Relaxed point defects in SnGe4O9 (C2)

Each is one defect in a periodic cell, named by the atoms that it adds and removes. Nearby atoms may have rearranged, and its site needn't be the most stable one. Unless it was free, the lattice is the bulk crystal's, which may come from another functional.

Fe in place of one Sn atom (FeGe20O45Sn4, charge +3, atomic moments summing to 4.8 μB), loosely relaxed in r2SCAN:
70
Lattice="0.254 -5.7523 -8.4345 0.254 5.7523 -8.4345 9.3578 0 -4.1571" pbc="T T T"
O 8.888 -2.002 -17.477
O 5.333 0.923 -17.444
Sn 7.666 -0.146 -17.064
O 2.781 0.851 -16.426
O 6.682 -1.909 -16.335
Ge 9.182 2.665 -15.697
Ge 5.114 -2.223 -15.559
O 4.74 2.148 -15.202
O 4.506 -0.802 -14.751
O 1.601 -0.694 -14.808
O 9.296 -1.012 -14.7
Ge 3.092 0.377 -14.725
O 1.662 2.1 -14.326
O 8.714 2.267 -14.098
Ge 8.636 -2.458 -13.905
O 7.076 -2.009 -13.159
O 3.441 0.85 -13.068
O 6.163 3.094 -12.921
Ge 2.511 2.389 -12.654
O 9.592 -3.115 -12.571
O 2.11 -2.696 -12.611
Sn 5.976 -0.056 -12.627
Ge 6.041 -3.46 -12.452
O 4.903 -1.98 -11.997
O 8.434 0.963 -12.03
O 0.9 1.184 -11.931
O 8.702 3.88 -11.935
Ge 7.019 3.539 -11.457
Ge 3.274 -2.306 -11.371
O 3.176 2.146 -10.97
O 6.843 -3.569 -10.801
Ge 4.842 -5.53 -10.616
O 2.864 -0.727 -10.566
O 6.353 4.974 -10.579
O 7.08 -0.734 -10.461
Ge 1.283 0.137 -10.487
Ge 8.638 0.182 -10.482
O 3.36 4.966 -10.528
O 6.824 2.244 -10.264
O 3.003 -3.558 -10.168
Ge 3.046 3.375 -9.761
Ge 6.658 -2.26 -9.657
O 4.967 -2.024 -9.087
O 1.485 3.657 -8.972
O 1.582 0.922 -8.946
O 8.846 0.946 -8.881
Ge 3.81 -3.571 -8.507
Sn 3.92 -0.288 -8.468
Ge 7.493 2.298 -8.547
Ge 0.332 2.247 -8.358
O 3.986 2.746 -8.425
Fe 0.758 5.389 -8.424
O 7.52 -2.601 -8.163
O 6.255 0.925 -8.096
O 2.756 -1.984 -7.911
Ge 1.191 -2.39 -7.115
O 7.99 2.111 -6.733
O 1.118 2.164 -6.689
O 5.034 -0.659 -6.527
O 0.629 -0.958 -6.279
Ge 6.199 0.805 -6.331
O 5.032 2.197 -5.941
Ge 4.684 -2.215 -5.66
Ge 0.903 3.506 -5.594
O 3.19 -1.915 -4.798
O 6.829 0.862 -4.691
O 0.928 -2.026 -3.569
O 4.382 1.136 -3.647
Sn 1.196 0.107 -3.396
O 0.245 0.127 -1.668

Fe in place of one Sn atom (FeGe20O45Sn4, charge +4), loosely relaxed in r2SCAN:
70
Lattice="0.254 -5.7523 -8.4345 0.254 5.7523 -8.4345 9.3578 0 -4.1571" pbc="T T T"
O 8.861 -2.038 -17.447
O 5.285 1.046 -17.206
Sn 7.897 -0.092 -16.87
O 6.739 -1.886 -16.24
O 2.618 0.353 -16.105
Ge 5.202 -2.029 -15.389
O 4.702 2.243 -15.122
O 9.136 -0.978 -14.76
O 1.781 -1.421 -14.589
O 5.077 -0.415 -14.555
Ge 3.588 0.798 -14.646
O 8.523 2.322 -14.517
O 2.021 2.107 -14.297
Ge 8.617 -2.45 -13.888
O 7.006 -1.97 -13.201
O 3.872 0.97 -12.877
Ge 9.296 2.253 -12.884
O 6.135 2.978 -12.763
Ge 5.821 -3.522 -12.713
O 2.132 -3.254 -12.62
Sn 6.013 -0.22 -12.58
O 9.56 -3.085 -12.535
Ge 2.467 2.281 -12.404
O 7.941 0.852 -12.342
O 4.76 -1.887 -12.123
O 1.147 1.028 -12.113
O 8.602 3.818 -11.969
Ge 3.135 -2.311 -11.473
Ge 6.915 3.643 -11.312
O 6.344 -3.59 -10.897
O 3.276 2.283 -10.76
O 6.986 -0.657 -10.68
Ge 8.677 0.344 -10.709
O 2.67 -0.865 -10.624
Ge 1.203 0.12 -10.606
Ge 4.93 -5.23 -10.472
O 6.356 5.125 -10.49
O 3.412 5.159 -10.466
O 3.347 -3.547 -10.212
O 6.657 2.316 -10.189
Ge 6.653 -2.208 -9.83
Ge 2.983 3.605 -9.669
O 1.24 1.041 -9.131
O 8.791 1.149 -9.079
O 1.284 3.772 -9.04
O 5.177 -1.803 -8.921
O 7.979 -2.657 -8.799
Ge 4.036 -3.164 -8.561
Ge 7.401 2.342 -8.503
O 3.779 3.265 -8.161
Sn 4.193 0.254 -8.148
O 2.777 -1.998 -7.926
O 6.271 0.986 -7.93
Fe 1.003 4.902 -7.678
Ge 8.688 -2.186 -7.248
Ge 1.25 -2.42 -7.117
O 0.587 1.785 -6.95
O 8.137 2.079 -6.718
O 8.321 -0.627 -6.556
O 0.536 -0.974 -6.378
O 5.342 -0.71 -6.37
Ge 6.941 0.425 -6.336
O 4.76 2.333 -5.912
Ge 4.772 -2.127 -5.503
Ge 0.677 2.845 -5.476
O 3.232 -1.878 -4.668
O 6.852 1.013 -4.685
Sn 2.218 -0.124 -3.958
O 4.301 0.921 -3.75
O 1.08 -2.009 -3.464

Fe in place of one Sn atom (FeGe20O45Sn4, charge +3, atomic moments summing to 4.8 μB), loosely relaxed in HSE06:
70
Lattice="0.254 -5.7523 -8.4345 0.254 5.7523 -8.4345 9.3578 0 -4.1571" pbc="T T T"
O 8.929 -1.973 -17.497
O 5.341 0.917 -17.464
Sn 7.66 -0.144 -17.049
O 6.751 -1.947 -16.273
O 2.801 0.931 -16.342
Ge 9.162 2.729 -15.713
O 4.91 2.172 -15.253
O 8.669 -3.507 -15.238
O 4.564 -0.864 -14.829
O 1.644 -0.78 -14.849
Ge 3.157 0.227 -14.77
O 9.208 -0.832 -14.649
O 8.758 2.264 -14.116
Ge 8.671 -2.369 -13.93
O 7.064 -2.008 -13.225
O 3.377 0.874 -13.177
O 6.1 3.072 -12.825
Ge 2.425 2.379 -12.733
O 9.588 -2.994 -12.58
O 2.175 -2.738 -12.639
Sn 6.091 -0.062 -12.58
Ge 6.057 -3.441 -12.449
O 4.909 -1.982 -11.995
O 8.417 0.962 -12.048
O 0.867 1.241 -11.959
O 8.667 3.84 -11.941
Ge 3.295 -2.338 -11.365
Ge 7.01 3.483 -11.388
O 3.087 2.141 -11.033
O 6.861 -3.521 -10.806
Ge 4.831 -5.551 -10.616
O 2.806 -0.757 -10.575
O 7.148 -0.73 -10.477
Ge 1.267 0.198 -10.53
Ge 8.691 0.225 -10.485
O 6.335 4.93 -10.55
O 3.349 4.957 -10.524
O 6.932 2.2 -10.184
O 3.024 -3.563 -10.147
Ge 3.029 3.355 -9.807
Ge 6.647 -2.227 -9.658
O 4.946 -1.987 -9.128
O 1.617 0.904 -8.959
O 8.897 0.912 -8.853
O 1.52 3.607 -8.917
Ge 3.84 -3.584 -8.479
Sn 3.747 -0.347 -8.521
O 4.056 2.729 -8.531
Ge 0.336 2.215 -8.372
Ge 7.594 2.303 -8.445
Fe 0.634 5.263 -8.368
O 7.491 -2.551 -8.154
O 6.379 0.984 -7.957
O 2.76 -2.032 -7.878
Ge 4.894 3.452 -7.183
Ge 1.164 -2.358 -7.091
O 1.048 2.11 -6.678
O 4.953 -0.705 -6.514
O 0.733 -0.82 -6.395
Ge 6.012 0.727 -6.278
O 4.936 2.182 -5.936
O 1.134 -3.545 -5.819
Ge 4.683 -2.28 -5.641
Ge 0.922 3.456 -5.577
O 3.15 -1.982 -4.875
O 6.839 0.945 -4.76
O 0.885 -1.934 -3.552
O 4.43 1.124 -3.639
Sn 1.051 0.177 -3.284
O 0.085 0.026 -1.587

Fe in place of one Sn atom (FeGe20O45Sn4, charge +2), loosely relaxed in HSE06:
70
Lattice="0.254 -5.7523 -8.4345 0.254 5.7523 -8.4345 9.3578 0 -4.1571" pbc="T T T"
O 8.933 -2 -17.468
O 5.406 0.932 -17.344
Sn 7.593 -0.083 -17.033
O 6.696 -1.914 -16.336
O 2.904 0.958 -16.327
Ge 9.197 2.68 -15.719
Ge 5.141 -2.239 -15.567
O 4.946 2.233 -15.147
O 1.646 -0.835 -14.891
Ge 3.119 0.253 -14.755
O 9.131 -0.968 -14.739
O 4.571 -0.825 -14.72
O 8.59 2.339 -14.153
Ge 8.573 -2.42 -13.896
O 7.011 -1.99 -13.168
O 3.38 0.829 -13.129
O 2.239 -2.823 -12.752
O 6.069 3.128 -12.769
Ge 2.456 2.332 -12.667
O 9.573 -2.918 -12.566
Sn 5.931 -0.059 -12.581
Ge 9.588 2.135 -12.612
Ge 6.008 -3.453 -12.452
O 8.355 0.889 -12.071
O 4.861 -2.015 -11.982
O 0.879 1.18 -11.94
O 8.664 3.822 -11.922
Ge 3.239 -2.406 -11.377
Ge 6.956 3.618 -11.365
O 3.228 2.174 -11.006
O 6.794 -3.568 -10.798
O 2.698 -0.856 -10.692
Ge 1.2 0.052 -10.555
Ge 4.78 -5.415 -10.52
O 7.073 -0.753 -10.476
Ge 8.603 0.186 -10.489
O 3.403 4.965 -10.511
O 6.343 5.073 -10.531
O 6.799 2.306 -10.23
O 3.192 -3.647 -10.138
Ge 3.008 3.397 -9.8
Ge 6.635 -2.264 -9.658
O 1.459 0.927 -9.08
O 1.385 3.604 -9.055
O 4.999 -2.025 -9.036
O 8.837 1.028 -8.973
Sn 3.99 -0.108 -8.49
Ge 7.54 2.294 -8.541
Ge 3.898 -3.491 -8.389
O 3.876 2.866 -8.384
Fe 0.615 5.052 -8.291
O 7.628 -2.509 -8.244
O 6.306 0.979 -8.062
O 2.804 -2.011 -7.843
Ge 1.236 -2.381 -7.102
O 1.055 2.105 -6.792
O 8.021 2.11 -6.701
O 5.171 -0.625 -6.428
O 0.674 -0.897 -6.271
Ge 6.276 0.841 -6.311
O 5.029 2.191 -5.949
O 1.263 -3.601 -5.84
Ge 4.752 -2.15 -5.632
Ge 0.89 3.376 -5.608
O 3.154 -1.929 -4.86
O 6.834 0.94 -4.659
Sn 1.839 -0.108 -4.193
O 4.394 1.079 -3.657
O 0.995 -2.071 -3.523
O 0.036 0.243 -1.031

Fe in place of one Sn atom (FeGe20O45Sn4, charge +1, atomic moments summing to 4.8 μB), loosely relaxed in HSE06:
70
Lattice="0.254 -5.7523 -8.4345 0.254 5.7523 -8.4345 9.3578 0 -4.1571" pbc="T T T"
O 8.944 -1.965 -17.454
O 5.31 0.997 -17.322
Sn 7.887 -0.122 -16.765
O 2.697 0.8 -16.428
O 6.785 -1.949 -16.189
Ge 5.161 -2.178 -15.493
Ge 8.935 3.486 -15.491
O 4.617 2.098 -15.12
O 4.639 -0.651 -14.761
O 1.729 -0.722 -14.723
Ge 3.231 0.527 -14.723
O 9.199 -0.946 -14.613
O 1.662 2.063 -14.34
O 8.747 2.312 -14.217
Ge 8.581 -2.463 -13.904
O 6.997 -2.023 -13.223
O 3.473 0.901 -13.028
Ge 5.858 -3.475 -12.703
O 2.178 -2.778 -12.655
O 6.09 3.05 -12.742
O 9.519 -3.119 -12.552
Sn 5.833 -0.076 -12.629
Ge 9.6 2.26 -12.593
Ge 2.276 2.242 -12.536
O 4.81 -1.969 -12.033
O 0.975 1.004 -12.009
O 8.352 1.04 -12.014
O 8.676 3.947 -11.935
Ge 3.204 -2.253 -11.347
Ge 7 3.604 -11.335
O 6.496 -3.648 -10.884
O 3.162 2.231 -10.927
O 2.76 -0.754 -10.554
O 3.581 5.04 -10.586
Ge 5.054 -5.327 -10.549
O 7.083 -0.831 -10.498
Ge 1.248 0.175 -10.489
Ge 8.581 0.169 -10.516
O 6.489 5.101 -10.52
O 3.108 -3.566 -10.194
O 6.733 2.355 -10.142
Ge 3.072 3.534 -9.801
Ge 6.594 -2.343 -9.705
O 1.442 3.886 -9.115
O 5.006 -2 -8.983
O 1.481 1.039 -8.998
O 8.819 1.056 -9.038
Ge 3.827 -3.433 -8.518
Ge 7.548 2.287 -8.488
O 7.684 -2.8 -8.413
O 3.955 3.006 -8.405
Sn 4.136 0.023 -8.268
Fe 0.867 5.311 -8.086
O 2.736 -2.05 -7.896
O 6.328 0.959 -7.92
Ge 1.191 -2.432 -7.133
O 1.153 2.289 -6.828
O 8.272 2.085 -6.744
O 0.611 -0.949 -6.39
O 5.309 -0.844 -6.403
O 8.271 -0.691 -6.387
Ge 6.827 0.316 -6.335
O 4.778 2.271 -5.917
Ge 4.683 -2.279 -5.554
Ge 0.928 3.447 -5.559
O 3.121 -1.965 -4.798
O 6.851 0.999 -4.735
Sn 2.151 -0.082 -4.096
O 4.367 0.983 -3.729
O 0.956 -2.037 -3.566

Fe in place of one Sn atom (FeGe20O45Sn4, atomic moments summing to 3.9 μB), loosely relaxed in HSE06:
70
Lattice="0.254 -5.7523 -8.4345 0.254 5.7523 -8.4345 9.3578 0 -4.1571" pbc="T T T"
O 8.935 -1.989 -17.47
O 5.406 1.004 -17.392
Sn 7.856 -0.127 -16.825
O 2.871 1.008 -16.382
O 6.786 -1.987 -16.171
Ge 5.168 -2.304 -15.484
Ge 8.957 3.495 -15.395
O 4.942 2.186 -15.179
O 8.658 -3.605 -15.148
O 1.561 -0.701 -14.903
O 4.545 -0.805 -14.763
Ge 3.079 0.296 -14.8
O 9.187 -0.864 -14.702
O 8.727 2.226 -14.233
Ge 8.624 -2.362 -13.924
O 7.034 -1.979 -13.233
O 3.423 0.911 -13.194
O 2.248 -2.623 -12.742
Sn 5.832 -0.093 -12.684
Ge 5.983 -3.476 -12.582
Ge 2.259 2.254 -12.621
O 5.93 2.935 -12.618
Fe 9.599 5.336 -12.605
O 0.973 1.032 -12.051
O 4.87 -1.988 -11.987
O 8.376 0.986 -12.031
O 8.538 3.741 -11.91
Ge 3.238 -2.277 -11.342
Ge 6.918 3.436 -11.26
O 3.132 2.208 -10.986
O 6.777 -3.533 -10.882
O 2.777 -0.75 -10.563
Ge 4.935 -5.501 -10.515
O 7.098 -0.751 -10.469
Ge 1.269 0.208 -10.541
Ge 8.603 0.209 -10.49
O 3.465 4.97 -10.533
O 6.406 4.968 -10.495
O 3.094 -3.533 -10.149
O 6.74 2.205 -10.044
Ge 2.952 3.438 -9.768
Ge 6.633 -2.275 -9.688
O 1.33 3.741 -9.121
O 5 -1.987 -9.048
O 1.498 0.986 -9
O 8.899 1.029 -8.978
Ge 3.89 -3.475 -8.448
O 0.255 -2.925 -8.435
Sn 4.031 -0.093 -8.357
Ge 0.258 2.242 -8.437
Ge 7.614 2.253 -8.409
O 3.937 2.934 -8.409
O 7.617 -2.621 -8.284
O 2.836 -1.977 -7.801
O 6.448 0.912 -7.838
Ge 1.248 -2.361 -7.105
O 1.142 2.227 -6.795
O 0.688 -0.862 -6.328
O 5.326 -0.805 -6.267
Ge 6.788 0.296 -6.232
O 8.309 -0.702 -6.126
O 1.213 -3.605 -5.882
O 4.931 2.183 -5.852
Ge 0.913 3.498 -5.636
Ge 4.702 -2.302 -5.546
O 3.083 -1.987 -4.862
O 7.004 1.004 -4.649
Sn 2.01 -0.124 -4.211
O 0.934 -1.988 -3.562
O 4.468 1.004 -3.639

Fe in place of one Sn atom (FeGe20O45Sn4, charge -1, atomic moments summing to 3 μB), loosely relaxed in HSE06:
70
Lattice="0.254 -5.7523 -8.4345 0.254 5.7523 -8.4345 9.3578 0 -4.1571" pbc="T T T"
O 8.951 -2.009 -17.472
O 5.43 1.006 -17.397
Sn 7.891 -0.132 -16.888
O 2.927 1.025 -16.326
O 6.796 -1.974 -16.185
Ge 5.183 -2.281 -15.497
Ge 8.922 3.47 -15.425
O 8.662 -3.609 -15.172
O 5.02 2.23 -15.184
O 4.623 -0.765 -14.754
O 1.659 -0.726 -14.756
Ge 3.122 0.282 -14.76
O 9.199 -0.886 -14.67
O 8.737 2.2 -14.256
Ge 8.626 -2.394 -13.926
O 7.035 -1.988 -13.241
O 3.491 0.973 -13.189
O 2.209 -2.717 -12.663
Sn 5.87 -0.088 -12.682
Ge 5.948 -3.475 -12.607
Ge 2.264 2.251 -12.608
O 5.925 2.967 -12.618
Fe 9.59 5.521 -12.608
O 1.01 0.989 -12.057
O 4.851 -1.975 -11.995
O 8.378 0.988 -12.044
O 8.558 3.74 -11.909
Ge 3.236 -2.291 -11.319
Ge 6.948 3.449 -11.278
O 3.127 2.218 -10.971
O 6.75 -3.535 -10.917
Ge 4.933 -5.501 -10.516
O 2.774 -0.759 -10.548
O 7.098 -0.759 -10.477
Ge 1.26 0.203 -10.518
Ge 8.611 0.201 -10.513
O 3.463 4.97 -10.534
O 6.406 4.971 -10.498
O 3.12 -3.537 -10.112
O 6.742 2.218 -10.06
Ge 2.919 3.45 -9.755
Ge 6.634 -2.291 -9.708
O 1.315 3.74 -9.115
O 5.017 -1.975 -9.036
O 1.498 0.987 -8.985
O 8.863 0.989 -8.976
Ge 3.926 -3.474 -8.42
O 0.257 -2.972 -8.438
O 7.66 -2.726 -8.365
Sn 3.989 -0.088 -8.354
Ge 7.608 2.25 -8.425
Ge 0.259 2.285 -8.435
O 3.943 2.968 -8.413
O 2.836 -1.99 -7.788
O 6.382 0.973 -7.844
Ge 1.244 -2.396 -7.105
O 1.139 2.2 -6.77
O 0.673 -0.888 -6.361
O 5.245 -0.76 -6.271
O 8.214 -0.724 -6.272
Ge 6.745 0.285 -6.27
O 1.21 -3.616 -5.862
O 4.858 2.226 -5.851
Ge 0.948 3.471 -5.606
Ge 4.688 -2.28 -5.536
O 3.072 -1.978 -4.849
O 6.95 1.025 -4.702
Sn 1.977 -0.135 -4.152
O 0.918 -2.008 -3.564
O 4.44 1.007 -3.636

Fe in place of one Sn atom (FeGe20O45Sn4, charge -2, atomic moments summing to 3.9 μB), relaxed in HSE06:
70
Lattice="0.254 -5.7523 -8.4345 0.254 5.7523 -8.4345 9.3578 0 -4.1571" pbc="T T T"
O 8.971 -1.926 -17.474
O 5.311 1.01 -17.478
Fe 1.098 -0.219 -16.81
Sn 8.118 0.046 -16.689
O 2.804 0.955 -16.405
O 6.793 -2.009 -16.177
Ge 5.195 -2.318 -15.493
O 8.718 -3.465 -15.213
O 4.698 1.964 -15.137
O 1.761 -0.743 -14.873
O 4.642 -0.791 -14.8
Ge 3.301 0.392 -14.796
O 9.195 -0.737 -14.745
O 8.637 2.332 -14.312
Ge 8.632 -2.229 -13.968
Ge 4.755 3.302 -13.932
O 6.999 -2.006 -13.313
O 3.257 0.967 -13.16
O 2.259 -2.712 -12.786
Ge 5.982 -3.657 -12.698
Ge 2.024 2.331 -12.71
Ge 9.474 2.297 -12.662
O 9.612 -2.778 -12.647
O 5.761 2.784 -12.564
Sn 5.954 -0.202 -12.483
O 0.837 0.965 -12.14
O 8.236 0.971 -12.089
O 4.893 -2.09 -11.967
O 8.447 3.787 -12.041
Ge 3.226 -2.266 -11.394
Ge 6.872 3.413 -11.355
O 6.817 -3.605 -11.025
O 2.775 2.058 -10.95
O 2.777 -0.728 -10.68
Ge 1.398 0.355 -10.57
Ge 4.899 -5.616 -10.547
O 7.142 -0.813 -10.493
Ge 8.63 0.289 -10.521
O 3.424 4.835 -10.457
O 6.339 4.879 -10.534
O 2.981 -3.504 -10.187
O 6.801 2.178 -10.091
Ge 6.61 -2.397 -9.79
Ge 2.911 3.29 -9.713
O 5.029 -2.055 -9.036
O 1.344 0.985 -8.962
O 8.831 0.989 -8.92
O 1.384 3.65 -8.948
Ge 3.811 -3.474 -8.523
O 4.051 2.849 -8.465
O 7.619 -2.891 -8.45
Ge 7.579 2.334 -8.444
Sn 4.459 -0.088 -7.877
O 2.839 -2.03 -7.789
O 6.606 0.886 -7.685
Ge 1.221 -2.256 -7.119
Ge 8.325 -2.056 -7.01
O 0.851 2.168 -6.757
O 0.702 -0.741 -6.401
O 5.245 -1.081 -6.257
Ge 7.701 0.319 -6.318
O 0.982 -3.523 -5.944
O 4.79 2.182 -5.865
Ge 0.934 3.513 -5.656
O 2.923 -2.063 -4.806
O 7.036 0.909 -4.798
O 4.449 0.906 -3.661
Sn 1.524 0.067 -3.576
O 0.69 -1.979 -3.535
O 0.134 0.163 -1.779

Fe in place of one Sn atom (FeGe20O45Sn4, charge -3, atomic moments summing to 3 μB), loosely relaxed in HSE06:
70
Lattice="0.254 -5.7523 -8.4345 0.254 5.7523 -8.4345 9.3578 0 -4.1571" pbc="T T T"
O 8.949 -1.92 -17.515
O 5.303 0.979 -17.475
Sn 8.149 0.119 -16.67
O 2.815 0.94 -16.399
O 6.773 -1.925 -16.22
Ge 5.212 -2.3 -15.497
O 8.655 -3.435 -15.233
O 4.734 1.982 -15.158
O 1.781 -0.784 -14.878
O 4.667 -0.767 -14.807
Ge 3.306 0.371 -14.797
O 9.211 -0.761 -14.74
O 8.78 2.08 -14.337
Ge 8.591 -2.226 -13.951
O 6.971 -1.914 -13.306
O 3.285 0.952 -13.168
O 2.215 -2.729 -12.752
Ge 5.93 -3.594 -12.676
Ge 9.508 2.212 -12.654
Ge 2.052 2.309 -12.709
O 5.808 2.813 -12.667
O 9.581 -2.758 -12.631
Sn 5.952 -0.16 -12.425
O 0.893 0.899 -12.159
O 8.254 0.905 -12.061
O 8.475 3.736 -12.122
O 4.858 -2.059 -11.975
Ge 3.206 -2.271 -11.382
Ge 6.884 3.446 -11.435
O 6.752 -3.587 -11.006
O 2.817 2.012 -10.94
O 2.766 -0.743 -10.666
Ge 4.905 -5.603 -10.568
O 6.371 4.931 -10.643
Ge 1.385 0.343 -10.542
Ge 8.633 0.252 -10.479
O 3.452 4.81 -10.466
O 7.141 -0.836 -10.431
O 3 -3.512 -10.174
O 6.762 2.234 -10.166
Ge 6.634 -2.428 -9.725
Ge 2.925 3.268 -9.728
O 5.055 -2.068 -8.993
O 1.392 3.593 -8.962
O 1.414 0.916 -8.905
O 8.75 1.007 -8.902
Ge 3.828 -3.473 -8.511
O 7.696 -3.041 -8.482
Ge 7.5 2.386 -8.497
O 4.031 2.86 -8.441
Fe 0.893 5.484 -8.393
Sn 4.461 0.025 -7.904
O 2.822 -2.059 -7.785
O 6.397 1.095 -7.756
Ge 1.218 -2.279 -7.106
Ge 8.344 -2.188 -6.95
O 0.848 2.133 -6.734
O 0.699 -0.777 -6.352
O 5.193 -0.982 -6.264
Ge 7.664 0.435 -6.321
O 0.991 -3.561 -5.943
O 4.733 2.242 -5.839
Ge 4.503 -2.402 -5.559
Ge 0.922 3.492 -5.645
O 2.938 -2.09 -4.823
O 7.051 1.108 -4.773
O 4.409 0.941 -3.663
O 0.745 -2.055 -3.508
Sn 1.47 0.045 -3.488
O 0.21 0.197 -1.745

Fe in place of one Sn atom (FeGe20O45Sn4, charge -4, atomic moments summing to 3.9 μB), relaxed in HSE06:
70
Lattice="0.254 -5.7523 -8.4345 0.254 5.7523 -8.4345 9.3578 0 -4.1571" pbc="T T T"
O 9.632 0.216 -19.094
O 9.083 -2.001 -17.519
Sn 8.275 0.064 -17.399
O 5.403 0.955 -17.281
O 6.812 -1.989 -16.384
O 2.899 0.745 -16.154
Ge 5.334 -2.341 -15.519
Ge 8.896 3.523 -15.376
O 5.056 2.214 -15.098
O 4.705 -0.969 -14.694
O 9.442 -1.209 -14.588
Ge 2.059 0.437 -14.63
O 8.772 2.246 -14.223
Ge 1.475 -2.027 -14.015
Ge 8.807 -2.682 -13.795
O 3.272 0.87 -13.261
O 7.254 -2.177 -13.1
Sn 5.356 0.046 -13.062
O 5.89 3.044 -12.676
O 2.211 -2.882 -12.568
Ge 6.078 -3.502 -12.529
Ge 2.306 2.33 -12.531
O 8.517 3.822 -12.095
O 4.884 -2.056 -12.039
O 1.046 0.962 -11.98
O 8.504 1.058 -12.008
Ge 6.951 3.513 -11.379
Ge 3.312 -2.431 -11.279
O 3.203 2.231 -10.944
O 6.777 -3.59 -10.797
O 2.87 -0.832 -10.604
O 6.451 5.045 -10.592
Ge 1.316 0.066 -10.477
Ge 8.734 0.243 -10.5
Ge 4.931 -5.454 -10.448
O 7.312 -0.809 -10.446
O 3.577 4.913 -10.43
O 6.791 2.26 -10.196
O 3.194 -3.647 -10.027
Ge 6.696 -2.25 -9.671
Ge 3.005 3.428 -9.668
O 1.381 3.771 -9.111
O 5.081 -1.974 -9.042
O 1.526 0.99 -9.017
O 8.881 1.062 -8.956
O 0.442 -3.911 -8.901
Ge 7.597 2.334 -8.545
Sn 4.131 -0.184 -8.354
Ge 0.339 2.348 -8.425
O 7.712 -2.752 -8.334
O 3.947 2.839 -8.315
Ge 3.806 -3.679 -8.233
O 6.344 0.888 -8.089
O 2.864 -2.131 -7.717
Ge 1.031 -2.236 -7.271
O 1.198 2.4 -6.77
O 8.036 2.024 -6.743
O 5.221 -0.691 -6.357
Ge 6.696 0.558 -6.378
O 8.122 -0.657 -6.329
O 0.935 -0.641 -6.108
O 5.229 2.049 -5.932
O 1.276 -3.462 -5.817
Ge 4.645 -2.178 -5.584
O 3.097 -1.922 -4.761
O 6.902 0.791 -4.612
Fe 8.826 0.03 -4.255
Sn 1.808 -0.043 -4.196
O 4.469 1.062 -3.581
O 0.91 -1.993 -3.505

Cr in place of one Sn atom (CrGe20O45Sn4, charge +2, atomic moments summing to 1.8 μB), loosely relaxed in r2SCAN:
70
Lattice="0.254 -5.7523 -8.4345 0.254 5.7523 -8.4345 9.3578 0 -4.1571" pbc="T T T"
O 8.943 -1.971 -17.467
O 5.326 1.024 -17.341
Sn 7.929 -0.112 -16.779
O 2.75 0.756 -16.428
O 6.796 -1.942 -16.204
Ge 5.201 -2.176 -15.456
Ge 8.932 3.506 -15.514
O 4.61 2.074 -15.12
O 1.782 -0.771 -14.77
O 9.185 -0.935 -14.654
O 4.778 -0.613 -14.658
Ge 3.295 0.546 -14.71
O 1.741 2.023 -14.322
O 8.709 2.284 -14.282
Ge 8.591 -2.449 -13.902
O 6.971 -1.963 -13.242
O 3.572 0.855 -12.973
O 6.107 2.953 -12.762
Ge 5.856 -3.508 -12.676
O 2.216 -2.797 -12.698
Sn 5.802 -0.224 -12.627
Ge 9.536 2.266 -12.631
O 9.488 -3.119 -12.524
Ge 2.332 2.244 -12.496
O 8.255 0.993 -12.096
O 4.796 -1.942 -11.991
O 1.023 0.991 -12.04
O 8.658 3.918 -11.954
Ge 3.153 -2.25 -11.329
Ge 6.978 3.572 -11.346
O 6.539 -3.617 -10.91
O 3.199 2.215 -10.87
O 6.951 -0.762 -10.602
O 3.53 5.037 -10.565
Ge 5.02 -5.384 -10.537
O 2.759 -0.738 -10.527
Ge 1.239 0.188 -10.492
Ge 8.524 0.185 -10.548
O 6.482 5.086 -10.541
O 3.014 -3.561 -10.179
O 6.707 2.326 -10.146
Ge 3.039 3.535 -9.753
Ge 6.546 -2.303 -9.737
O 1.382 3.874 -9.099
O 4.958 -1.994 -8.992
O 1.441 1.046 -8.991
O 8.773 1.018 -9.035
Ge 3.791 -3.452 -8.525
O 7.734 -2.69 -8.509
Ge 7.532 2.284 -8.489
O 3.864 3.083 -8.29
Sn 4.067 0.006 -8.241
Cr 0.841 5.305 -8.059
O 2.722 -2.037 -7.862
O 6.294 0.983 -7.904
Ge 1.174 -2.442 -7.097
O 1.041 2.194 -6.821
O 8.273 2.087 -6.735
O 5.312 -0.855 -6.394
O 8.293 -0.676 -6.365
O 0.515 -0.992 -6.341
Ge 6.828 0.313 -6.338
O 4.751 2.288 -5.866
Ge 4.695 -2.297 -5.552
Ge 0.924 3.413 -5.585
O 3.139 -1.981 -4.763
O 6.868 1.013 -4.732
Sn 2.101 -0.085 -4.091
O 4.336 0.997 -3.697
O 0.988 -2.046 -3.531
